Relaxed structures from a DFT study of an O vacancy near the interface of amorphous HfO2 on amorphous Al2O3

They can include metastable forms and reference structures, such as a clean host or a free molecule. Learned potentials proposed many of the starting structures, and made any amorphous part.

A periodic cell (Al104Hf80O315, charge -1, net moment 1 μB), relaxed in HSE06:
499
Lattice="11 11 0 -11 11 0 0 0 23.3476" pbc="T T T"
Al 3.32 7.175 0.029
Al 3.318 18.191 0.035
O 0.774 15.537 0.138
O 0.757 4.543 0.155
Hf 0.057 17.575 0.223
Hf 0.031 6.582 0.283
Hf 1.212 9.543 0.327
Hf -6.292 13.312 0.421
Hf 4.712 13.282 0.441
Hf 1.191 20.536 0.361
O -1.322 3.082 0.503
O 3.758 5.46 0.53
O -8.606 11.199 0.507
O 2.425 11.206 0.497
O -1.304 14.083 0.505
O 3.773 16.485 0.542
O -3.919 7.276 0.624
O 7.171 7.294 0.551
Hf -2.811 12.837 0.785
Hf 8.183 12.844 0.802
Hf -6.476 10.037 0.996
Hf 4.526 9.99 0.99
Hf -2.981 8.982 1.141
Hf 8.089 8.953 1.077
O -0.935 19.239 1.137
O 1.737 7.646 1.163
O -1.007 8.212 1.182
O 1.734 18.634 1.174
O -6.579 7.843 1.358
O 4.421 7.813 1.353
O -2.422 10.976 1.434
O 8.596 10.987 1.466
O -3.538 5.001 1.591
O -3.537 16.001 1.555
O 0.995 1.968 1.672
O 1.022 12.975 1.671
O 6.324 9.82 1.807
Hf -5.62 5.838 1.861
Hf 5.322 5.764 1.89
O -4.724 9.836 1.905
O -6.637 12.139 1.949
O -0.84 5.61 2.006
O 4.407 12.111 1.992
O -5.944 14.732 1.954
O 5.067 14.746 1.956
O -0.791 16.678 1.996
Hf 0.097 14.802 2.137
Hf 0.083 3.787 2.163
O 0.811 9.97 2.291
O 0.812 20.895 2.341
O -7.646 9.94 2.598
O 3.363 9.908 2.614
O 7.064 12.749 2.608
O -3.895 12.834 2.554
Hf -8.663 11.741 2.747
Hf 2.354 11.739 2.742
O 1.627 4.444 3.093
Hf 2.868 7.964 3.082
O 1.65 15.431 3.063
Hf 2.938 18.997 3.08
Hf -0.318 19.31 3.135
Hf -0.396 8.508 3.158
O -2.604 9.049 3.209
O 8.451 9.017 3.159
Hf -2.554 5.273 3.33
O 3.877 6.237 3.339
Hf -2.562 16.265 3.281
O 3.938 17.274 3.347
Hf 7.397 10.879 3.37
O -1.46 3.469 3.515
O -4.377 6.477 3.515
Hf -3.674 10.999 3.472
O -1.425 14.526 3.503
O -4.393 17.442 3.491
Hf -5.641 13.497 3.636
O 1.089 7.338 3.7
Hf 5.319 13.638 3.667
O 1.228 18.205 3.726
O -7.523 12.791 4.126
O 3.519 12.813 4.132
O -1.558 6.979 4.162
O -1.575 17.941 4.181
O -3.907 3.95 4.327
O -3.879 14.971 4.335
O -9.742 11.836 4.45
O 1.289 11.894 4.438
O 8.981 11.548 4.473
O -1.988 11.668 4.484
O -6.433 15.152 4.64
O 4.522 15.219 4.625
Hf 2.619 16.16 4.622
Hf 2.701 5.032 4.653
Hf 7.466 7.908 4.732
O 6.368 9.726 4.721
Hf -3.452 7.928 4.792
O 3.24 8.516 4.945
O -7.656 8.614 4.912
O -0.273 9.262 4.993
Hf 8.408 13.496 5.038
O -0.229 20.125 4.97
O 6.48 12.534 5.145
Hf -2.573 13.579 5.064
O -4.301 9.843 5.208
Hf 10.771 11.072 5.478
Hf -0.229 11.195 5.48
O 1.897 3.438 5.579
Hf -5.27 5.56 5.611
O 1.932 14.514 5.583
O -3.225 6.005 5.727
Hf -5.248 16.501 5.656
O 5.757 7.547 5.842
O -3.243 17.048 5.788
O -5.199 7.593 5.853
O 1.374 6.01 6.012
Hf -0.435 7.143 6.033
Hf 4.662 9.251 6.018
O -0.922 5.026 6.064
Hf -6.3 9.289 6.112
O 4.195 11.239 6.095
O -6.759 11.28 6.112
Hf -8.362 12.578 6.084
Hf 2.66 12.627 6.091
O 1.327 17.041 6.056
Hf -0.479 18.17 6.099
O -0.714 2.044 6.181
O 8.579 8.601 6.216
O -0.938 16.094 6.167
O -2.28 8.433 6.318
O -0.641 13.154 6.251
O 3.822 16.908 6.436
O 3.844 5.805 6.493
O -9.57 10.98 6.819
O 1.422 11.04 6.826
O -2.886 3.135 6.904
O -2.888 14.188 6.934
Hf 0.637 4.091 7.004
O 4.372 13.784 7.008
Hf 0.636 15.092 7.019
O -6.678 13.815 7.054
Hf 5.669 12.209 7.19
O 0.929 8.206 7.265
Hf -5.378 12.247 7.315
O 0.921 19.191 7.325
Hf -3.124 9.845 7.404
O 9.917 10.597 7.412
O -1.137 10.663 7.376
O -4.718 4.985 7.485
Hf -2.548 5.073 7.453
O -3.31 11.847 7.47
O 7.74 11.784 7.525
Hf -2.566 16.118 7.518
Hf 2.536 6.932 7.631
Hf 7.941 9.803 7.601
O -4.71 16.002 7.558
O 5.9 10.076 7.687
Hf 2.551 17.936 7.66
O 1.593 2.383 7.84
O 3.722 8.648 7.83
O -5.153 10.131 7.819
O 1.654 13.421 7.843
O -1.266 6.765 7.856
O -7.304 8.691 7.852
O -1.418 17.945 7.88
Hf -1.565 1.774 8.08
Hf -1.605 12.803 8.088
Hf 0.616 9.94 8.314
O -0.927 3.785 8.406
O 1.565 5.264 8.362
O -0.926 14.81 8.449
O 1.52 16.311 8.405
Hf 0.659 20.926 8.371
Hf 4.919 15.01 8.628
Hf -6.156 15.06 8.624
O 3.899 11.747 8.686
O -7.124 11.804 8.719
O 6.019 13.326 8.934
O -5.01 13.405 8.984
O -2.711 9.174 9.224
O 4.102 5.925 9.332
O 4.149 16.869 9.308
O -0.012 0.792 9.38
O 8.406 9.234 9.401
Hf 4.294 9.874 9.407
O 0 11.805 9.354
O -2.653 5.46 9.504
Hf -6.718 9.929 9.461
Hf 2.241 12.619 9.602
Hf -8.8 12.669 9.632
O -2.613 16.486 9.567
O 3.175 3.516 9.717
O 2.114 10.296 9.706
O 3.214 14.482 9.682
Hf -1.603 7.326 9.793
O -8.878 10.34 9.758
O 2.067 7.279 9.856
O -0.084 8.724 9.872
Hf -1.566 18.325 9.89
O 2.271 18.285 9.934
O 0.015 19.661 9.925
O -2.125 2.173 9.99
O 5.818 8.431 10.037
O -5.244 8.461 10.044
O -2.116 13.176 10.003
Hf 2.156 5.255 10.286
Hf 2.227 16.198 10.28
O 5.844 10.909 10.446
Hf -1.438 4.061 10.508
O -5.177 10.961 10.491
Hf -1.397 15.049 10.535
O 0.76 3.811 10.564
O 0.798 14.809 10.581
O -5.42 15.016 10.843
O 5.63 14.959 10.786
Hf -6.488 7.132 10.873
Hf 4.607 7.089 10.905
Hf -5.456 12.918 10.909
Hf 5.602 12.866 10.878
O -0.518 6.062 10.991
Hf -3.74 9.601 11
O -0.484 17.043 11.035
Hf 7.259 9.598 11.09
O 3.608 8.866 11.174
Hf -0.817 0.855 11.3
Hf 1.486 8.839 11.268
O -7.386 8.948 11.263
Hf -0.786 11.835 11.284
O -7.329 12.505 11.28
O 3.721 12.479 11.256
O -2.643 7.866 11.442
Hf 1.515 19.884 11.365
O -2.604 18.874 11.528
O 1.253 1.464 11.602
O 1.298 12.448 11.572
O -2.729 11.254 11.74
O 8.239 11.279 11.777
O -2.765 4.439 12.043
O 3.191 5.987 11.996
O -4.872 6.483 12.014
O 3.207 16.931 12.021
O -0.861 2.714 12.111
Al -4.495 4.745 12.051
O 6.185 6.48 12.055
O 0.007 10.103 12.09
O -0.82 13.687 12.114
O -2.738 15.415 12.065
Al -4.461 15.731 12.082
O -0.024 21.116 12.11
Al 0.839 3.195 12.231
Al 0.88 14.168 12.233
Al -0.285 6.281 12.746
Al 2.743 12.203 12.734
O -4.533 13.071 12.7
O 6.466 13.073 12.704
O 1.095 7.445 12.808
Al -8.294 12.225 12.758
Al -0.249 17.255 12.785
O 1.112 18.437 12.838
Al -3.526 7.335 12.935
O -4.152 9.091 12.956
O 6.839 9.081 13.018
Al -3.487 18.32 13.004
O 0.609 4.789 13.106
O 0.634 15.756 13.126
O -8.885 10.467 13.226
O 2.133 10.483 13.242
Al -2.876 12.303 13.307
Al 8.115 12.336 13.331
O 2.205 2.928 13.367
O 2.235 13.893 13.374
O -1.956 6.348 13.547
Al 2.714 6.631 13.619
O -1.923 17.318 13.582
Al 2.736 17.6 13.636
O 4.256 11.643 13.659
O -6.777 11.668 13.674
O -1.169 11.714 13.668
O 9.82 11.741 13.679
O -4.434 4.591 13.846
Al 0.347 10.655 13.865
O -4.407 15.586 13.869
Al 0.327 21.67 13.874
Al -2.646 4.546 13.959
O -7.483 8.196 14.008
O 3.531 8.205 14.002
Al -2.62 15.521 13.982
Al -5.37 12.536 14.203
Al 5.627 12.548 14.203
O -2.376 2.814 14.294
Al -7.434 10.023 14.264
Al 3.57 10.029 14.277
O -2.371 13.782 14.286
O 4.369 5.872 14.473
O -3.98 11.449 14.502
O 7.021 11.473 14.532
O 4.364 16.875 14.492
Al -4.17 9.679 14.632
Al 1.504 4.094 14.68
O -4.26 7.325 14.72
Al 6.827 9.709 14.677
Al 1.505 15.073 14.687
O 6.754 7.294 14.754
O 0.857 1.199 14.889
Al -0.788 2.117 14.912
O 0.851 12.19 14.906
Al -0.787 13.093 14.907
Al -6.118 7.543 15.019
Al 4.887 7.533 15.019
O 1.941 5.843 15.068
Al -5.617 15.618 15.124
Al 5.379 15.619 15.126
O 1.939 16.825 15.079
O -0.179 9.623 15.207
O -0.192 20.633 15.212
O -0.178 3.808 15.35
O -5.831 9.505 15.27
O 5.171 9.499 15.299
O -5.774 13.812 15.379
O 5.221 13.812 15.387
O -0.183 14.792 15.355
O -2.778 9.167 15.603
O 8.219 9.172 15.626
O -2.59 5.205 15.783
O -7.95 10.798 15.785
O 3.068 10.815 15.793
O -2.579 16.185 15.805
Al -2.799 7.292 15.865
Al -2.797 18.293 15.896
O 2.39 3.196 15.987
Al -8.814 12.342 16.039
Al 2.182 12.342 16.047
O 2.393 14.191 15.997
O -1.026 7.072 16.196
O -1.028 18.072 16.212
Al -1.684 10.399 16.34
Al 9.318 10.412 16.348
O -1.376 12.192 16.311
O 9.634 12.21 16.317
Al -0.769 5.183 16.432
Al -0.767 16.166 16.441
Al 0.049 8.447 16.501
Al 0.045 19.45 16.504
O 4.319 7.348 16.683
O -6.68 7.361 16.686
Al 2.253 6.253 16.808
Al 2.249 17.247 16.812
O -5.155 15.879 16.877
O 5.843 15.89 16.876
Al -6.656 10.311 16.991
Al 4.347 10.317 17.008
Al -5.502 13.415 17.148
O 1.619 7.92 17.152
Al 5.503 13.416 17.156
O 1.617 18.918 17.151
Al -3.371 4.673 17.327
O -5.719 11.745 17.288
O 5.296 11.744 17.316
Al -3.373 15.649 17.332
O 0.707 5.508 17.354
O -3.756 13.841 17.367
O 7.245 13.858 17.358
O 0.708 16.501 17.36
O -3.635 7.161 17.474
O -3.64 18.166 17.489
O -0.65 9.695 17.627
O -2.991 10.958 17.604
O 8.013 10.978 17.606
Al -2.499 12.636 17.558
Al 8.503 12.657 17.559
O -0.652 20.702 17.628
O -8.534 12.552 17.746
Al 2.525 3.389 17.779
Al -5.372 7.631 17.809
Al 5.621 7.632 17.811
O 2.477 12.55 17.755
Al 2.536 14.388 17.787
O -1.43 4.388 17.929
O 3.179 5.179 17.884
O -1.416 15.361 17.938
O 3.186 16.181 17.889
O -5.464 9.352 18.012
O 5.537 9.351 18.028
O -8.033 10.076 18.205
O 2.963 10.071 18.209
Al 4.888 4.989 18.441
O -6.607 14.174 18.398
O 4.403 14.178 18.409
Al 4.895 15.993 18.448
Al 2.114 8.659 18.688
Al -4.115 10.237 18.705
Al 6.889 10.249 18.706
Al 2.121 19.662 18.681
O 1.155 3.554 18.948
Al 0.145 5.063 19.038
O 1.17 14.551 18.955
Al 0.148 16.052 19.04
O -1.87 2.062 19.125
O -3.389 5.132 19.067
O -1.855 13.03 19.12
O -3.378 16.123 19.064
O -5.678 6.592 19.17
O 5.314 6.588 19.165
Al -0.306 10.376 19.235
Al -8.313 11.516 19.249
Al -0.303 21.384 19.23
Al -2.988 6.968 19.271
Al 2.688 11.512 19.255
Al -2.979 17.963 19.263
O -1.265 6.87 19.51
O -3.349 8.846 19.508
O 7.677 8.862 19.501
O -1.255 17.854 19.492
Al -2.187 3.846 19.579
O -10.141 11.638 19.561
O 0.859 11.633 19.564
Al -2.178 14.823 19.571
O 0.674 8.984 19.673
O 0.674 19.987 19.657
O 1.122 6.264 19.969
O 3.058 7.934 19.953
O 1.128 17.254 19.969
O 3.055 18.937 19.954
O -4.294 11.428 20.077
O 6.71 11.438 20.085
Al 1.001 2.317 20.197
Al 1.006 13.311 20.199
O -5.654 15.446 20.248
O -8.249 13.01 20.273
O 2.759 13.004 20.282
O 5.353 15.448 20.266
O -1.556 10.754 20.388
O 9.451 10.797 20.376
Al -7.027 14.231 20.387
Al 3.979 14.228 20.398
Al 0.011 18.555 20.444
O -0.746 4.241 20.546
Al 0.004 7.558 20.471
O -7.221 10.663 20.541
O 3.786 10.656 20.54
Al -2.727 12.267 20.515
Al 8.267 12.292 20.523
O -0.737 15.215 20.542
Al 2.693 6.33 20.792
O -3.177 14.027 20.818
O 7.829 14.047 20.846
Al 2.7 17.331 20.791
Al -5.274 6.1 20.982
Al 5.727 6.098 20.965
O -3.73 6.982 21.002
O -3.728 17.985 20.978
O 2.985 4.555 21.121
Al 3.993 8.899 21.142
O 2.996 15.556 21.131
Al -3.75 8.718 21.223
Al 7.264 8.72 21.209
Al -7.021 8.908 21.151
Al -5.708 11.315 21.248
Al 5.294 11.311 21.252
O -5.935 13.258 21.409
O 5.073 13.257 21.425
O -5.334 9.388 21.512
O 5.679 9.383 21.505
Al -4.606 14.492 21.624
Al 6.391 14.501 21.647
O -6.668 6.986 21.715
O 4.334 6.979 21.713
O 0.49 2.444 21.907
O 0.508 13.437 21.91
Al -1.473 10.614 22.145
Al 9.544 10.646 22.122
O 0.058 19.085 22.144
O 0.054 8.096 22.178
O -2.507 12.022 22.279
O 8.485 12.031 22.298
Al -0.622 3.902 22.36
O -4.599 5.108 22.405
O 1.948 6.377 22.436
O 8.395 9.333 22.421
Al -0.61 14.884 22.354
O -4.592 16.104 22.373
O 1.959 17.379 22.436
O -2.639 9.313 22.46
O -1.561 5.563 22.731
O -1.547 16.54 22.713
O -7.863 8.99 22.794
O 3.153 8.985 22.788
Al 2.504 4.592 22.896
O -10.929 10.961 22.873
O 0.075 10.954 22.86
Al 2.533 15.599 22.908
O -5.798 11.405 23.025
O 5.185 11.387 23.029
O 2.834 2.832 23.22
O 2.858 13.838 23.234
Al 1.359 1.598 23.281
Al -3.23 5.763 23.335
Al 1.378 12.603 23.281
O -4.359 13.736 23.271
O 6.632 13.731 23.298
Al -3.223 16.748 23.3

A periodic cell (Al104Hf80O315, charge -2, net moment 2 μB), relaxed in HSE06:
499
Lattice="11 11 0 -11 11 0 0 0 23.3476" pbc="T T T"
Al -3.251 5.705 0.018
Al 3.333 7.273 0.034
Al -3.264 16.675 0.004
Al 3.317 18.282 0.04
O 0.793 4.583 0.145
O 0.789 15.572 0.125
Hf -0.009 6.64 0.22
Hf -0.012 17.611 0.176
O -8.609 11.422 0.411
O 2.437 11.4 0.442
Hf 1.312 9.725 0.479
Hf -6.136 13.333 0.518
Hf 4.799 13.292 0.456
O -1.247 3.027 0.559
O 3.765 5.582 0.571
O -3.96 7.229 0.647
O 7.095 7.234 0.592
Hf -9.678 9.733 0.552
O -1.231 14.008 0.562
O 3.759 16.589 0.579
Hf -2.766 12.775 0.734
Hf 8.24 12.799 0.792
Hf 4.577 10.025 1.001
Hf -6.415 10.085 1.002
O 1.696 7.755 1.14
Hf 8.051 8.9 1.1
O -1.046 8.187 1.205
Hf -2.996 8.952 1.164
O 1.678 18.738 1.157
O -1.042 19.139 1.185
O -6.572 7.885 1.388
O 4.419 7.886 1.385
O -2.415 10.932 1.426
O 8.573 10.944 1.467
O -3.559 4.986 1.63
O -3.569 15.978 1.619
O 1.139 2.134 1.722
O 1.142 13.104 1.718
Hf 5.345 5.792 1.92
Hf -5.6 5.894 1.863
O 6.316 9.799 1.891
O 5.081 14.76 1.944
O -0.886 5.627 2.006
O -4.728 9.796 1.97
O -6.624 12.069 1.961
O 4.46 12.097 1.999
O -5.941 14.762 1.996
O -0.862 16.631 2.017
Hf 0.086 3.877 2.206
Hf 0.064 14.848 2.196
O -7.928 9.939 2.321
O 0.684 10.14 2.345
O -4.031 12.776 2.338
O 3.189 9.944 2.438
O 0.582 21.067 2.392
O 7.103 12.764 2.591
Hf 2.394 11.842 2.784
Hf -8.609 11.87 2.788
O 1.617 4.561 3.13
Hf 2.881 7.986 3.065
O 1.625 15.52 3.102
Hf 2.955 19.01 3.062
Hf -0.344 19.386 3.14
Hf -0.403 8.566 3.161
O 8.456 9.038 3.194
O -2.573 9.066 3.229
Hf -2.545 5.306 3.349
Hf -2.556 16.258 3.334
O 3.894 6.282 3.364
Hf 7.428 10.901 3.393
O 3.959 17.297 3.371
O -4.359 6.517 3.523
Hf -3.622 11.061 3.46
O -4.385 17.463 3.528
O -1.429 3.512 3.561
O -1.419 14.514 3.571
O 1.107 7.411 3.703
Hf 5.383 13.684 3.674
O 1.238 18.311 3.739
Hf -5.499 13.508 3.755
O 3.581 12.855 4.146
O -1.53 7.01 4.178
O -7.464 12.85 4.151
O -1.552 17.966 4.202
O -3.889 3.966 4.338
O -3.871 14.918 4.322
O -1.893 11.657 4.443
O 9.024 11.58 4.471
O -9.686 11.898 4.485
O 1.355 11.94 4.488
O 4.559 15.246 4.636
Hf 2.654 16.168 4.642
Hf 2.736 5.069 4.682
O -6.412 15.21 4.677
Hf 7.494 7.92 4.756
Hf -3.426 7.967 4.803
O 3.327 8.684 4.846
O -7.524 8.83 4.759
O 6.428 9.762 4.785
O -0.243 9.267 5.032
O -0.23 20.152 5.014
O 6.523 12.549 5.135
Hf -2.589 13.522 5.116
Hf 8.449 13.521 5.055
O -4.255 9.885 5.234
Hf 10.814 11.101 5.476
Hf -0.185 11.213 5.491
O 1.911 3.477 5.597
Hf -5.247 5.602 5.614
O 1.972 14.527 5.603
O -3.206 6.029 5.723
Hf -5.245 16.532 5.691
O -3.224 17.018 5.765
O -5.182 7.631 5.852
O 5.797 7.581 5.889
O 1.39 6.047 6.039
Hf -0.403 7.186 6.037
Hf 4.706 9.287 6.041
O -0.907 5.052 6.072
Hf -6.237 9.357 6.105
O -6.738 11.337 6.144
O 4.243 11.279 6.115
Hf -8.332 12.633 6.125
Hf 2.699 12.65 6.131
O 1.362 17.062 6.058
Hf -0.44 18.193 6.1
O -0.694 2.069 6.188
O -0.906 16.118 6.182
O -2.264 8.451 6.34
O -0.601 13.162 6.276
O -2.4 19.578 6.259
O 3.847 16.966 6.427
O 3.849 5.906 6.483
O -9.546 11.014 6.839
O -2.872 3.164 6.915
O 1.473 11.052 6.856
Hf 0.651 4.135 7.018
O 4.415 13.819 7.018
O -2.839 14.226 7.005
Hf 0.657 15.111 7.024
O -6.704 13.878 7.118
Hf 5.717 12.245 7.194
Hf -5.313 12.339 7.233
O 0.964 8.232 7.293
O -3.24 11.893 7.306
O 0.968 19.212 7.328
Hf -3.096 9.887 7.394
O 9.939 10.615 7.406
O -1.096 10.681 7.392
O -4.698 5.026 7.49
Hf -2.527 5.103 7.456
O 7.779 11.811 7.513
Hf -2.539 16.141 7.524
Hf 7.966 9.825 7.6
O -4.7 16.034 7.584
Hf 2.559 6.958 7.678
O 5.927 10.122 7.718
Hf 2.584 17.955 7.683
O -7.274 8.725 7.821
O 3.734 8.69 7.835
O -5.111 10.198 7.824
O 1.584 2.422 7.862
O -1.239 6.79 7.862
O 1.686 13.445 7.858
O -1.367 17.954 7.893
Hf -1.53 1.792 8.086
Hf -1.574 12.833 8.088
Hf 0.645 9.966 8.332
O -0.915 3.809 8.413
O 1.547 5.313 8.4
O 1.546 16.326 8.41
Hf 0.677 20.941 8.373
O -0.874 14.832 8.477
Hf 4.956 15.033 8.636
O 3.918 11.794 8.712
Hf -6.116 15.069 8.676
O -7.145 11.844 8.761
O 6.058 13.346 8.943
O -4.964 13.398 8.982
O -2.676 9.214 9.23
O 4.107 5.935 9.328
O 4.165 16.889 9.295
O -0.006 0.798 9.388
O 8.418 9.246 9.4
Hf 4.302 9.917 9.42
Hf -6.707 9.966 9.438
O 0.033 11.833 9.373
O -2.63 5.482 9.509
Hf 2.239 12.645 9.628
O -2.595 16.5 9.574
O 3.181 3.542 9.748
O 2.136 10.33 9.731
Hf -8.796 12.696 9.65
O 3.253 14.496 9.692
Hf -1.569 7.351 9.793
O -8.873 10.34 9.766
O 2.164 7.314 9.917
O -0.035 8.722 9.888
Hf -1.544 18.336 9.892
O 2.306 18.302 9.939
O 0.035 19.663 9.926
O -2.104 2.186 9.993
O -5.228 8.469 10.019
O 5.81 8.45 10.035
O -2.096 13.182 10.011
Hf 2.159 5.255 10.311
Hf 2.254 16.199 10.282
Hf -1.426 4.073 10.508
O 5.85 10.93 10.464
O -5.181 10.953 10.513
Hf -1.382 15.063 10.537
O 0.769 3.796 10.568
O 0.84 14.794 10.583
O -5.412 15.008 10.834
O 5.643 14.975 10.785
Hf 4.562 7.132 10.898
Hf -6.481 7.164 10.863
Hf -5.457 12.906 10.9
Hf 5.582 12.883 10.876
O -0.485 6.066 10.985
Hf -3.731 9.601 10.989
O -0.467 17.039 11.035
Hf 7.258 9.598 11.084
O 3.633 8.933 11.217
Hf -0.817 0.862 11.304
Hf 1.511 8.882 11.313
O -7.363 8.975 11.259
Hf -0.792 11.86 11.29
O -7.328 12.525 11.312
O 3.709 12.491 11.283
O -2.624 7.871 11.438
Hf 1.533 19.902 11.368
O -2.602 18.876 11.524
O 1.25 1.458 11.621
O 1.289 12.445 11.605
O -2.735 11.264 11.734
O 8.24 11.279 11.77
O -2.761 4.443 12.037
Al -4.488 4.767 12.044
O 3.205 5.972 12.012
O -4.863 6.5 12.005
O 6.164 6.495 12.035
O 3.224 16.934 12.013
O -0.86 2.72 12.124
O -0.01 10.11 12.089
O -0.81 13.715 12.124
O -2.751 15.417 12.051
Al -4.472 15.752 12.065
O -0.029 21.113 12.105
Al 0.841 3.192 12.24
Al 0.893 14.176 12.243
Al -0.274 6.286 12.744
O -4.553 13.05 12.702
O 6.447 13.054 12.701
O 1.103 7.451 12.818
Al -8.3 12.218 12.774
Al 2.731 12.197 12.755
Al -0.242 17.259 12.785
O 1.119 18.439 12.835
Al -3.514 7.34 12.929
O -4.14 9.09 12.951
O 6.838 9.08 13.011
Al -3.498 18.319 12.989
O 0.622 4.795 13.1
O 0.656 15.768 13.123
O -8.891 10.445 13.218
O 2.123 10.451 13.225
Al -2.898 12.292 13.304
Al 8.1 12.32 13.326
O 2.201 2.923 13.38
O 2.242 13.895 13.388
O -1.949 6.344 13.541
Al 2.715 6.612 13.626
O -1.925 17.31 13.571
Al 2.734 17.588 13.626
O 4.229 11.63 13.685
O -6.801 11.653 13.704
O -1.178 11.717 13.653
O 9.811 11.728 13.674
O -4.432 4.589 13.832
O -4.417 15.589 13.849
Al -2.645 4.533 13.944
Al 0.332 10.648 13.856
Al 0.319 21.654 13.867
O -7.487 8.181 13.999
O 3.523 8.188 14.004
Al -2.63 15.511 13.958
Al -5.385 12.518 14.207
Al 5.614 12.529 14.204
O -2.391 2.798 14.288
Al -7.448 10.002 14.271
Al 3.557 10.005 14.279
O -2.389 13.773 14.276
O 4.363 5.865 14.48
O -3.99 11.435 14.504
O 7.012 11.457 14.528
O 4.365 16.865 14.481
Al -4.18 9.665 14.63
Al 1.504 4.076 14.686
O -4.264 7.312 14.707
O 6.746 7.284 14.738
Al 6.819 9.695 14.675
Al 1.511 15.064 14.693
O 0.852 1.177 14.885
Al -0.798 2.099 14.9
O 0.848 12.171 14.894
Al -0.798 13.084 14.889
Al -6.122 7.531 15.011
Al 4.882 7.524 15.02
O 1.939 5.823 15.07
Al -5.622 15.607 15.11
Al 5.378 15.608 15.11
O 1.948 16.814 15.075
O -0.194 9.603 15.186
O -0.201 20.612 15.201
O -0.188 3.789 15.324
O -5.84 9.483 15.264
O 5.164 9.482 15.295
O -0.189 14.775 15.325
O -5.786 13.81 15.359
O 5.21 13.811 15.365
O -2.785 9.145 15.594
O 8.215 9.152 15.617
O -2.598 5.183 15.77
O -7.992 10.745 15.796
O 3.027 10.766 15.798
O -2.59 16.166 15.787
Al -2.812 7.272 15.856
Al -2.807 18.272 15.882
O 2.376 3.165 15.996
O 2.382 14.164 16.002
Al -8.83 12.309 16.051
Al 2.168 12.314 16.054
O -1.038 7.052 16.182
O -1.036 18.051 16.194
Al -1.69 10.376 16.324
Al 9.317 10.389 16.339
O -1.389 12.169 16.287
O 9.626 12.186 16.306
Al -0.784 5.156 16.414
Al -0.78 16.14 16.418
Al 0.039 8.427 16.481
Al 0.038 19.429 16.494
O -6.694 7.35 16.678
O 4.308 7.349 16.683
Al 2.238 6.229 16.808
Al 2.247 17.229 16.809
O -5.16 15.851 16.863
O 5.839 15.856 16.863
Al -6.686 10.291 17.004
Al 4.324 10.299 17.013
O 1.605 7.899 17.145
Al -5.525 13.402 17.129
Al 5.483 13.406 17.135
O -5.76 11.736 17.221
O 5.256 11.739 17.247
O 1.604 18.896 17.156
Al -3.375 4.609 17.3
O 0.693 5.472 17.328
O -3.771 13.795 17.339
O 7.233 13.811 17.335
Al -3.379 15.587 17.3
O 0.703 16.461 17.321
O -3.664 7.138 17.454
Al -2.509 12.599 17.54
O -3.668 18.149 17.466
O -0.643 9.687 17.607
O -3.003 10.922 17.586
O 8.003 10.943 17.593
Al 8.495 12.621 17.551
O -0.643 20.691 17.62
Al 2.525 3.363 17.786
Al -5.393 7.62 17.806
Al 5.605 7.628 17.812
O -8.551 12.526 17.76
O 2.462 12.529 17.763
Al 2.535 14.367 17.789
O -1.442 4.312 17.896
O 3.174 5.16 17.874
O -1.423 15.284 17.896
O 3.185 16.16 17.878
O -5.476 9.343 18.021
O 5.531 9.349 18.041
O -8.061 10.067 18.231
O 2.94 10.065 18.225
Al 4.884 4.967 18.431
O -6.614 14.155 18.39
O 4.399 14.159 18.407
Al 4.895 15.968 18.44
Al 2.086 8.65 18.68
Al -4.095 10.187 18.712
Al 6.915 10.202 18.719
Al 2.087 19.651 18.69
O 1.145 3.53 18.939
O 1.161 14.528 18.942
Al 0.125 5.03 19.004
O -3.409 5.067 19.034
Al 0.132 16.021 18.996
O -3.393 16.061 19.023
O -1.869 2.017 19.115
O -1.844 12.982 19.096
O -5.692 6.572 19.163
O 5.298 6.572 19.156
Al -3.015 6.894 19.229
Al -0.31 10.356 19.227
Al -3 17.888 19.214
Al -0.31 21.359 19.241
O -1.274 6.713 19.348
Al -8.33 11.519 19.279
Al 2.672 11.517 19.275
O -1.258 17.693 19.304
O -3.339 8.777 19.491
O 7.7 8.799 19.483
Al -2.169 14.777 19.545
Al -2.185 3.8 19.565
O -10.161 11.625 19.601
O 0.841 11.621 19.593
O 0.626 8.928 19.652
O 0.622 19.928 19.66
O 1.127 6.228 19.919
O 1.14 17.223 19.905
O -7.959 7.964 19.964
O 3.039 7.955 19.952
O -4.293 11.41 20.047
O 6.714 11.427 20.066
Al 0.974 2.322 20.223
Al 0.975 13.317 20.219
O -5.663 15.437 20.24
Al -0.074 7.459 20.349
O -1.612 10.681 20.329
O 9.393 10.729 20.339
O -8.27 13.032 20.293
O 2.736 13.025 20.3
O 5.345 15.435 20.268
Al -0.076 18.442 20.319
Al -7.044 14.241 20.432
Al 3.956 14.244 20.438
O -0.731 4.156 20.548
O -7.217 10.696 20.548
O 3.784 10.686 20.539
Al -2.725 12.231 20.486
Al 8.277 12.257 20.52
O -0.722 15.136 20.54
Al 2.673 6.365 20.782
O -3.188 13.988 20.771
O 7.822 14.011 20.827
Al 2.677 17.369 20.784
O -3.729 17.923 20.939
Al -5.305 6.085 20.993
Al 5.698 6.088 20.971
O -3.732 6.916 20.974
O 2.991 4.606 21.139
Al -7.025 8.941 21.149
Al 3.983 8.925 21.131
O 2.993 15.608 21.146
Al -3.776 8.651 21.201
Al 7.24 8.652 21.181
Al -5.689 11.327 21.243
Al 5.31 11.303 21.239
O -5.33 9.383 21.446
O 5.678 9.377 21.424
O -5.925 13.25 21.409
O 5.067 13.258 21.446
Al -4.6 14.489 21.585
Al 6.399 14.491 21.633
O -6.667 7.016 21.717
O 4.337 7.02 21.708
O 0.557 2.446 21.973
O -0.278 7.819 22.022
O 0.55 13.422 21.965
O -0.345 18.749 21.982
Al -1.525 10.481 22.078
Al 9.485 10.51 22.08
O -2.454 11.973 22.236
O 8.557 11.998 22.284
Al -0.611 3.889 22.399
O -4.638 5.084 22.423
O 1.961 6.478 22.431
O 8.267 9.298 22.446
Al -0.613 14.864 22.393
O -4.638 16.088 22.378
O 1.953 17.485 22.428
O -2.738 9.269 22.472
O -1.607 5.445 22.766
O -7.79 9.071 22.819
O 3.209 9.069 22.801
O 0.025 10.62 22.752
O -1.619 16.399 22.765
O 0.017 21.543 22.774
Al 2.559 4.721 22.921
Al 2.551 15.724 22.926
O -5.681 11.403 23.03
O 5.268 11.377 23.022
O -4.272 13.76 23.214
O 2.986 13.995 23.249
Al 1.598 1.931 23.338
Al 1.569 12.891 23.336
O 6.7 13.719 23.284
O -7.971 14.007 23.259
